Relaxed structures: amorphous Si78Ge16Al6 oxide

A learned potential made each cell by melting and quenching, and DFT then relaxed it at 0 K.

A cell of the glass, with its volume free (Al2Ge5O65Si26), relaxed in r2SCAN+rVV10:
98
Lattice="11.3085 0 0 0 11.3085 0 0 0 11.3085" pbc="T T T"
Si 2.519 5.236 0.174
Si 5.252 1.08 0.332
O 3.96 5.936 0.473
O 8.872 10.296 0.462
O 6.629 1.887 0.613
O 2.496 3.697 0.596
O 5.331 10.822 0.737
Si 0.877 11.158 0.726
Si 8.051 2.638 0.777
O 1.593 1.286 0.909
O 1.437 6.054 1.058
O 8.416 7.7 1.113
O 10.788 8.182 1.063
O 1.926 9.981 1.118
O 9.136 1.559 1.241
O 4.15 1.771 1.288
Si 6.769 7.59 1.285
Si 2.665 2.357 1.451
Si 9.378 11.303 1.608
O 7.963 3.902 1.793
O 10.968 11.099 1.786
O 6.496 6.211 2.07
O 6.327 8.847 2.147
Si 5.39 10.163 2.207
Ge 9.843 7.597 2.371
Si 1.521 6.444 2.612
Si 2.356 9.516 2.622
Si 7.395 5.062 2.712
O 3.963 9.652 2.739
O 1.908 7.968 2.887
O 2.461 2.716 3.032
O 8.806 5.982 3.133
O 11.198 6.189 3.096
O 8.682 10.972 3.057
O 6.077 11.283 3.149
O 2.486 5.413 3.379
O 1.686 10.488 3.698
Si 7.481 0.347 3.884
O 7.815 1.951 3.921
O 6.528 4.45 3.906
O 10.036 8.489 3.874
O 11.17 1.586 3.975
Si 2.394 3.952 4.112
Si 10.071 5.483 4.14
O 9.776 3.922 4.276
Al 1.068 0.489 4.527
O 0.865 3.976 4.669
Si 10.941 2.911 4.851
Ge 6.934 3.087 4.941
O 3.491 3.728 5.232
O 7.936 8.314 5.25
O 9.956 6.414 5.438
Si 9.517 8.012 5.378
O 7.209 11.228 5.44
O 5.643 2.053 5.498
O 4.511 10.992 5.659
Si 5.824 0.546 6.081
O 1.464 0.862 6.132
O 2.755 8.919 6.132
O 7.719 3.964 6.22
O 5.489 8.7 6.287
O 10.775 2.552 6.408
Si 6.952 8.12 6.544
Si 4.2 9.638 6.491
O 6.855 6.53 6.601
O 10.05 8.648 6.773
Ge 3.536 3.825 7.019
O 5.298 4.458 7.094
Si 6.78 5.008 7.103
Si 0.854 1.996 7.15
O 1.821 3.23 7.345
O 2.959 5.489 7.356
O 5.903 0.509 7.688
O 7.692 8.877 7.791
Ge 2.276 9.077 7.865
O 4.061 2.407 7.984
O 3.845 9.883 8.098
Si 9.266 9.125 8.183
O 0.878 9.993 8.177
O 0.356 1.27 8.52
O 7.598 5.139 8.524
O 9.763 10.665 8.491
Si 5.308 1.679 8.661
O 2.084 7.596 8.713
Si 2.937 6.218 8.76
O 6.617 2.585 8.906
Si 11.282 11.081 8.95
O 4.478 6.505 9.275
O 9.558 8.357 9.579
Ge 7.198 3.977 9.723
O 2.209 5.329 9.913
O 4.831 1.109 10.097
O 0.255 10.925 10.552
O 8.498 3.359 10.699
O 6.004 4.773 10.738
Si 5.156 6.158 10.698
O 6.078 7.432 11.152
Al 9.506 8.764 11.25

A cell of the glass, with its volume free (Al2Ge5O65Si26), relaxed in r2SCAN+rVV10:
98
Lattice="11.2078 0 0 0 11.2078 0 0 0 11.2078" pbc="T T T"
Si 1.753 9.695 0.125
O 2.357 11.199 0.112
O 6.586 10.789 0.158
O 1.998 2.791 0.275
Si 1.44 4.347 0.343
Si 6.718 6.95 0.251
Si 10.396 8.613 0.403
Si 7.991 2.993 0.478
O 0.2 9.86 0.564
O 2.248 5.754 0.689
O 0.039 7.248 0.654
O 5.208 7.338 0.808
Si 2.18 1.337 0.994
O 8.252 1.463 0.995
O 6.584 3.46 1.059
O 9.18 3.896 1.051
O 2.321 8.447 1.06
Al 5.084 2.65 1.244
O 7.656 6.405 1.445
Si 1.503 7.045 1.375
Si 7.255 0.308 1.452
O 9.24 8.741 1.485
O 0.429 4.392 1.609
O 3.862 3.705 1.849
O 0.881 1.103 1.943
O 3.477 1.17 2.012
O 4.391 9.826 1.987
Si 5.085 8.331 2.12
O 5.874 0.963 2.18
Si 10.18 4.19 2.259
O 6.616 8.738 2.302
Si 4.506 0.087 2.64
Si 8.147 9.039 2.612
O 8.047 10.674 2.612
O 1.228 6.904 2.981
O 9.664 5.454 3.13
Ge 8.136 6.274 3.109
O 10.397 2.949 3.268
Ge 0.631 1.977 3.419
Si 3.414 3.729 3.375
O 4.577 7.565 3.438
O 2.148 2.773 3.808
O 2.964 5.209 3.766
O 6.888 5.314 3.827
O 8.448 7.909 3.774
O 4.841 3.447 4.129
O 4.374 0.008 4.229
Si 1.785 6.149 4.312
O 0.066 0.92 4.69
Si 5.904 4.483 4.813
Ge 4.353 7.131 5.136
O 8.613 1.615 5.176
O 0.718 5.269 5.165
O 2.596 7.185 5.282
O 5.051 5.602 5.621
Si 10.138 1.543 5.731
O 6.803 3.508 5.713
Si 4.616 0.525 5.761
O 6.182 0.899 5.867
O 3.703 1.81 6.086
Si 7.327 2.021 6.068
O 10.633 3.058 6.051
O 5.2 8.224 6.213
Si 0.492 4.216 6.405
O 1.894 3.522 6.831
O 4.104 10.608 6.8
O 10.159 0.481 6.939
Si 2.627 2.14 7.262
Al 0.428 10.957 7.312
O 1.626 0.911 7.464
Ge 4.4 9.058 7.538
O 0.63 9.299 7.55
O 7.8 2.138 7.615
O 11.077 5.015 7.648
O 2.995 8.076 7.836
O 7.868 4.736 8.112
O 8.132 7.435 8.452
Si 1.544 8.372 8.504
O 3.412 2.344 8.654
Si 7.39 3.285 8.673
O 5.599 0.753 8.889
O 5.79 3.325 8.907
O 0.814 7.011 8.959
O 7.82 10.092 8.955
Si 11.195 5.63 9.128
Si 8.17 5.944 9.123
O 5.185 9.252 9.103
Si 4.823 2.111 9.383
Si 8.294 8.65 9.52
Ge 6.265 10.557 9.641
O 9.685 5.803 9.713
O 1.888 9.248 9.812
O 8.127 2.97 10.075
O 0.765 4.594 10.104
O 9.8 8.701 10.107
O 6.982 5.865 10.265
O 7.313 8.309 10.78
O 4.619 1.976 10.95

A cell of the glass, with its volume free (Al2Ge5O65Si26), relaxed in r2SCAN+rVV10:
98
Lattice="11.3933 0 0 0 11.3933 0 0 0 11.3933" pbc="T T T"
Si 0.943 8.463 0.01
Si 1.393 1.612 0.138
O 8.061 2.076 0.139
O 9.096 10.784 0.064
Si 4.088 0.385 0.231
O 2.383 9.188 0.206
O 11.279 9.608 0.294
O 5.495 1.192 0.389
Si 7.959 3.704 0.383
O 4.728 8.32 0.75
O 7.235 9.04 0.938
O 9.067 4.638 0.961
O 1.959 5.005 1.036
O 0.695 7.254 1.004
Si 6.873 1.561 1.15
Si 6.223 7.789 1.06
O 1.684 1.679 1.74
O 6.805 3.247 1.677
O 3.573 11.283 1.693
Si 1.094 6.014 1.969
O 9.341 7.441 2.226
O 7.331 0.558 2.295
Al 9.519 5.682 2.298
Si 2.348 0.489 2.634
O 11.19 5.36 2.604
O 6.26 7.235 2.555
O 1.113 10.876 2.919
O 2.12 6.592 3.058
O 5.093 2.271 3.276
Ge 6.223 3.602 3.389
O 5.248 5.012 3.448
O 8.332 5.224 3.527
Ge 9.27 8.384 3.659
O 7.827 9.408 3.662
Ge 7.161 10.987 3.787
Si 5.607 6.562 3.863
O 10.684 9.345 3.999
O 2.954 0.91 4.074
Si 0.124 10.711 4.195
O 5.465 11.014 4.224
O 4.265 7.326 4.288
O 10.469 0.55 4.431
Ge 4.619 1.139 4.536
Si 2.696 6.958 4.486
O 7.289 3.024 4.606
Si 8.202 5.967 4.969
O 9.177 7.265 5.042
O 7.91 0.397 5.122
O 6.658 6.503 5.086
O 1.9 8.198 5.142
O 2.548 5.69 5.5
O 1.059 10.732 5.526
Si 9.403 0.733 5.65
Si 8.034 3.287 6.041
O 4.778 1.774 6.147
O 9.316 2.286 6.128
O 8.472 4.849 6.13
Ge 1.431 9.288 6.409
O 9.727 11.1 6.856
Si 2.684 5.999 7.076
O 6.964 2.908 7.185
O 3.82 7.154 7.225
O 11.34 8.975 7.249
Si 5.643 2.02 7.528
O 2.677 9.503 7.596
O 1.279 6.558 7.666
Si 10.133 9.883 7.835
O 3.158 4.692 7.854
O 5.266 9.354 7.906
Si 3.917 8.536 8.041
O 8.948 8.773 8.012
O 5.994 0.665 8.269
O 4.792 2.88 8.605
O 10.27 6.597 8.873
Si 4.189 4.298 9.029
O 7.665 6.578 8.991
Al 5.858 10.541 8.983
Si 0.477 6.631 9.074
Si 8.967 7.541 9.079
O 5.319 5.448 9.215
O 10.552 10.548 9.258
O 3.792 8.131 9.633
O 0.862 7.988 9.86
O 7.14 10.031 9.934
O 0.979 5.389 9.963
Si 6.685 5.778 9.996
O 3.36 4.208 10.411
O 7.246 4.325 10.484
O 8.994 8.25 10.546
O 4.482 10.492 10.607
O 2.841 1.111 10.899
O 1.053 3.046 10.932
Si 1.845 4.447 10.931
Si 10.609 10.804 10.858
Si 3.838 8.967 10.995
Si 8.122 9.533 11.069
O 0.112 0.714 11.152
O 6.511 6.628 11.365

A cell of the glass, with its volume free (Al2Ge6O67Si26), relaxed in r2SCAN+rVV10:
101
Lattice="11.3155 0 0 0 11.3155 0 0 0 11.3155" pbc="T T T"
O 11.23 0.542 0.095
O 1.77 6.609 0.092
Si 1.122 10.816 0.188
O 9.616 8.017 0.312
O 0.528 9.332 0.335
O 10.487 3.006 0.384
Al 4.526 4.348 0.558
O 4.271 7.47 0.661
O 7.329 6.928 1.134
O 5.209 9.901 1.133
O 8.638 4.769 1.248
O 6.042 4.615 1.333
O 1.922 11.204 1.534
Si 9.756 3.698 1.628
O 3.359 4.863 1.701
Si 7.3 5.466 1.849
Si 4.507 8.597 1.771
O 10.959 4.391 2.427
O 8.955 2.577 2.508
O 3.147 9.001 2.523
O 5.482 7.96 2.87
Ge 2.178 10.341 3.028
Si 3.282 4.451 3.219
O 3.508 2.833 3.289
O 7.475 5.624 3.495
O 0.086 6.716 3.498
Si 0.297 5.115 3.687
O 1.847 4.776 3.862
O 0.85 9.564 3.914
O 2.965 0.221 4.027
O 7.933 0.71 3.957
Si 9.022 1.897 3.96
O 4.334 5.309 4.148
O 5.996 10.208 4.172
Si 3.734 1.62 4.309
O 10.651 1.721 4.314
Si 5.97 8.609 4.258
O 5.337 1.385 4.352
Ge 0.864 7.898 4.523
O 7.441 8.06 4.551
Si 6.518 0.328 4.652
O 2.515 7.506 4.739
Si 7.707 6.486 4.863
O 10.986 4.446 5.035
Ge 3.89 6.623 5.211
O 8.866 2.896 5.296
Si 10.523 2.963 5.429
O 9.225 6.569 5.39
O 4.977 8.013 5.385
O 3.154 2.185 5.739
O 6.785 5.997 6.135
O 0.201 7.583 6.109
O 6.769 0.326 6.242
Si 10.005 7.279 6.617
O 0.029 2.583 6.773
O 3.999 5.978 6.841
O 9.495 8.799 7.059
Ge 3.352 1.966 7.424
O 6.633 2.771 7.419
Ge 5.628 6.29 7.436
O 10.43 0.241 7.512
Si 6.324 1.173 7.52
O 4.716 0.978 7.798
O 1.836 0.851 7.863
Si 0.136 1.433 7.873
O 9.856 6.286 7.858
O 0.908 9.687 7.893
O 3.463 9.859 7.992
Ge 10.474 9.86 8.025
O 5.551 7.905 8.151
O 3.366 3.445 8.268
Si 2.104 10.523 8.536
O 5.936 5.039 8.624
O 7.171 0.555 8.737
Si 6.94 3.768 8.683
O 8.443 4.326 8.719
Si 4.422 8.833 8.872
Si 9.221 5.674 9.228
O 11.23 2.04 9.326
O 1.593 4.65 9.615
O 3.331 7.89 9.614
O 0.12 7.575 9.659
O 10.074 9.795 9.714
Si 3.066 4.088 9.762
O 5.163 9.878 9.842
O 8.136 6.739 9.869
O 6.728 2.806 10.013
O 2.026 10.851 10.118
Si 7.355 1.295 10.173
Al 0.614 5.963 10.244
O 10.341 5.274 10.277
O 3.966 5.451 10.401
O 8.919 1.356 10.476
Si 10.448 1.752 10.727
Si 10.768 8.617 10.661
O 3.737 3.111 10.862
Si 3.235 6.888 10.894
O 7.316 9.06 10.997
Si 6.109 10.116 11.125
O 6.609 0.344 11.237
Si 8.086 7.654 11.229

A cell of the glass, with its volume free (Al2Ge5O65Si26), relaxed in r2SCAN+rVV10:
98
Lattice="11.267 0 0 0 11.267 0 0 0 11.267" pbc="T T T"
Si 4.723 2.671 0.332
Si 0.126 5.113 0.351
Si 2.505 0.828 0.522
O 7.927 4.494 0.709
O 6.251 2.176 0.793
O 10.085 5.923 0.781
O 8.058 9.932 1.033
O 10.797 10.046 1.049
O 1.55 2.033 1.06
O 3.9 3.513 1.426
O 1.008 4.586 1.604
Si 8.752 5.601 1.602
O 7.892 6.962 1.708
O 3.058 0.074 1.818
Si 9.404 10.406 1.809
Ge 2.202 3.382 1.959
O 9.272 0.75 2.061
O 5.838 8.509 2.702
O 9.254 5.043 3.031
Si 7.032 7.429 3.007
O 9.483 9.706 3.238
Si 2.958 11.214 3.429
Si 8.733 1.144 3.547
O 6.385 6.049 3.551
O 3.357 9.642 3.648
O 8.39 2.718 3.655
O 10.997 3.037 3.674
O 2.383 3.111 3.674
O 7.364 0.32 3.781
Si 4.768 8.885 3.921
O 1.474 0.459 3.955
O 4.194 0.818 4.013
Si 9.568 3.784 3.996
O 4.194 4.914 4.119
O 8.01 7.901 4.209
O 9.932 0.778 4.62
Ge 0.244 1.576 4.592
Si 5.195 6.053 4.645
O 4.413 7.465 4.578
Si 9.013 9.096 4.652
Si 3.307 3.794 4.837
O 5.648 9.788 4.92
Si 6.81 10.873 5.136
O 10.382 8.607 5.338
Si 4.521 1.185 5.583
O 4.285 2.788 5.626
O 9.487 4.2 5.554
O 8.142 10.071 5.646
O 2.305 4.522 5.884
O 6.08 0.8 5.974
O 5.735 5.778 6.126
O 0.515 2.271 6.181
O 3.483 0.399 6.457
O 10.755 6.291 6.489
Si 9.524 5.288 6.739
Si 10.84 7.893 6.707
O 8.162 6.106 6.843
O 3.205 7.076 6.983
O 0.628 11.147 7.238
Ge 2.819 5.378 7.288
O 0.996 8.293 7.279
Si 6.65 6.158 7.422
Si 0.566 1.455 7.599
Al 2.402 11.195 7.69
O 9.727 8.329 7.801
Si 2.473 8.19 7.943
O 6.309 7.655 7.969
O 4.217 4.717 8.075
O 3.055 9.655 8.137
O 9.728 4.588 8.208
O 9.24 10.991 8.266
O 1.925 1.541 8.462
O 10.498 2.097 8.518
O 1.537 5.333 8.496
O 6.501 5.095 8.66
Si 9.646 9.498 8.861
Si 10.062 3.493 9.28
O 2.62 7.524 9.438
Si 4.95 5.131 9.513
Ge 9.068 0.873 9.574
Al 5.825 7.976 9.58
O 11.039 9.635 9.703
O 8.559 2.732 9.872
Si 2.206 6.008 9.85
O 8.459 9.115 9.894
O 7.554 0.338 10.313
O 5.311 6.537 10.292
O 5.5 3.698 10.426
O 3.405 5.063 10.371
O 6.006 9.386 10.538
O 10.888 3.928 10.572
O 10.363 0.717 10.726
Si 7.447 10.023 10.804
O 1.01 6.204 10.885
Si 0.055 10.663 10.914
O 1.615 11.081 10.908
O 3.808 1.479 11.011
Ge 7.213 3.262 11.056
